Relaxed structures from a DFT study of these cases:
- RuO4 adsorbed on a full inhibitor layer of (dimethylamino)trimethylsilane (bound by SiMe3(NMe2) → SiC5H14N* + ½ H2; 1.9 per nm²), less one molecule per cell, on bare Ru(0001)
- the reaction RuO4 → RuO3* + O* at a full inhibitor layer of (dimethylamino)trimethylsilane (bound by SiMe3(NMe2) → SiC5H14N* + ½ H2; 1.9 per nm²), less one molecule per cell, on bare Ru(0001)
- the reaction RuO4 → RuO3* + O* at a full inhibitor layer of (dimethylamino)trimethylsilane (bound by SiMe3(NMe2) → SiC5H14N* + ½ H2; 1.9 per nm²) on bare Ru(0001)
- RuO4 adsorbed on a full inhibitor layer of (dimethylamino)trimethylsilane (bound by SiMe3(NMe2) → SiC5H14N* + ½ H2; 1.9 per nm²) on bare Ru(0001)

They can include metastable forms and reference structures, such as a clean host or a free molecule. Learned potentials proposed many of the starting structures, and made any amorphous part.

A slab (C10H28N2O4Ru101Si2, net moment 0.5 μB), relaxed in r2SCAN+rVV10 with the first 50 atoms held:
147
Lattice="13.485 0 0 -6.7425 11.6784 0 0 0 25" pbc="T T F"
Ru 0 1.557 6
Ru 2.697 1.557 6
Ru 5.394 1.557 6
Ru 8.091 1.557 6
Ru 10.788 1.557 6
Ru -1.349 3.893 6
Ru 1.348 3.893 6
Ru 4.045 3.893 6
Ru 6.742 3.893 6
Ru 9.439 3.893 6
Ru -2.697 6.229 6
Ru 0 6.229 6
Ru 2.697 6.229 6
Ru 5.394 6.229 6
Ru 8.091 6.229 6
Ru -4.046 8.564 6
Ru -1.349 8.564 6
Ru 1.348 8.564 6
Ru 4.045 8.564 6
Ru 6.742 8.564 6
Ru -5.394 10.9 6
Ru -2.697 10.9 6
Ru 0 10.9 6
Ru 2.697 10.9 6
Ru 5.394 10.9 6
Ru 1.348 0.779 8.126
Ru 4.045 0.779 8.126
Ru 6.742 0.779 8.126
Ru 9.439 0.779 8.126
Ru 12.136 0.779 8.126
Ru 0 3.114 8.126
Ru 2.697 3.114 8.126
Ru 5.394 3.114 8.126
Ru 8.091 3.114 8.126
Ru 10.788 3.114 8.126
Ru -1.349 5.45 8.126
Ru 1.348 5.45 8.126
Ru 4.045 5.45 8.126
Ru 6.742 5.45 8.126
Ru 9.439 5.45 8.126
Ru -2.697 7.786 8.126
Ru 0 7.786 8.126
Ru 2.697 7.786 8.126
Ru 5.394 7.786 8.126
Ru 8.091 7.786 8.126
Ru -4.046 10.121 8.126
Ru -1.349 10.121 8.126
Ru 1.348 10.121 8.126
Ru 4.045 10.121 8.126
Ru 6.742 10.121 8.126
Ru 2.689 1.563 10.237
Ru 6.722 3.885 10.238
Ru 9.428 3.88 10.244
Ru -2.667 6.246 10.188
Ru 8.073 6.231 10.241
Ru -1.343 8.566 10.223
Ru 4.045 8.569 10.25
Ru 0.006 10.88 10.245
Ru 5.382 10.889 10.248
Ru 0.005 1.567 10.254
Ru 5.382 1.572 10.252
Ru 8.091 1.564 10.259
Ru 10.784 1.568 10.261
Ru -1.349 3.871 10.279
Ru 1.342 3.887 10.26
Ru 4.039 3.884 10.257
Ru 0.007 6.223 10.25
Ru 2.688 6.232 10.25
Ru 5.397 6.223 10.264
Ru -4.06 8.563 10.254
Ru 1.339 8.571 10.259
Ru 6.755 8.559 10.27
Ru -5.382 10.907 10.257
Ru -2.7 10.884 10.253
Ru 2.69 10.893 10.259
Ru 9.534 5.508 12.227
Ru 6.714 0.747 12.279
Ru 12.136 0.742 12.299
Ru 1.301 0.761 12.337
Ru 4.031 0.769 12.299
Ru 9.446 0.764 12.284
Ru 2.725 3.115 12.292
Ru 5.299 3.092 12.349
Ru -1.335 5.478 12.277
Ru 1.355 5.464 12.294
Ru 3.995 5.479 12.29
Ru -2.683 7.807 12.278
Ru -0.026 7.761 12.289
Ru 2.71 7.763 12.289
Ru 5.348 7.793 12.296
Ru -4.052 10.068 12.302
Ru 4.043 10.092 12.286
Ru 6.757 10.133 12.322
Ru -1.363 10.169 12.33
Ru 0.023 3.14 12.411
Ru 8.14 3.074 12.425
Ru 10.701 3.134 12.362
Ru 6.713 5.522 12.42
Ru 8.074 7.741 12.413
Ru 1.374 10.103 12.408
O 6.629 3.841 13.557
C 0.045 0.232 14.035
O 7.572 6.456 14.037
C -1.176 11.468 14.048
O 9.329 3.361 14.077
H 12.399 0.488 14.164
H 6.331 0.646 14.177
H 4.653 0.229 14.496
Ru 9.003 5.23 14.519
H 6.843 10.882 14.469
N 0.178 3.127 14.73
N 1.365 10.176 14.718
H 8.461 0.607 14.812
H 2.167 3.897 14.84
H 0.879 5.119 14.814
H -0.839 7.846 14.765
H 3.172 11.265 14.787
H -1.393 4.534 14.88
H 3.119 1.806 14.998
H 11.567 2.849 15.01
H 1.513 8.07 14.963
H 3.056 8.936 14.978
C 1.163 4.128 15.199
C 2.15 11.347 15.176
Si 0.651 1.462 15.308
C -1.132 3.552 15.284
C 2.011 8.978 15.303
Si -0.373 10.283 15.262
C -1.096 8.588 15.529
H -2.189 8.653 15.522
O -3.373 5.852 15.633
H 2.717 0.311 15.846
C 2.459 1.371 15.75
H 1.172 4.183 16.298
H 2.198 11.385 16.271
H -1.084 3.64 16.376
H 1.989 9.02 16.402
H -0.793 8.195 16.505
H 2.649 1.852 16.714
H 12.127 1.072 16.765
H 6.645 0.488 16.905
C -0.276 1.114 16.902
C -0.405 11.12 16.942
H 0.05 0.14 17.278
H -1.434 11.093 17.314
H -0.061 1.851 17.68
H 0.215 10.603 17.679
